Relaxed surfaces of ThSe (Fm-3m)

Miller indices refer to the conventional cell with roughly a = 5.9 Å. A slab's termination, or an adsorbate's site, needn't be the most stable one. Unless it was free, the lattice is the bulk crystal's, which may come from another functional.

A (100) slab (5 Se and 5 Th atoms), relaxed in r2SCAN with the first 2 atoms held:
10
Lattice="4.2024 0 0 0 4.2024 0 0 0 27.5061" pbc="T T F"
Th 0 0 13.753
Se 2.101 2.101 13.753
Se 2.101 2.101 7.501
Th 0 0 8.028
Th 2.101 2.101 10.657
Se 0 0 10.859
Se 0 0 16.648
Th 2.101 2.101 16.849
Th 0 0 19.479
Se 2.101 2.101 20.005
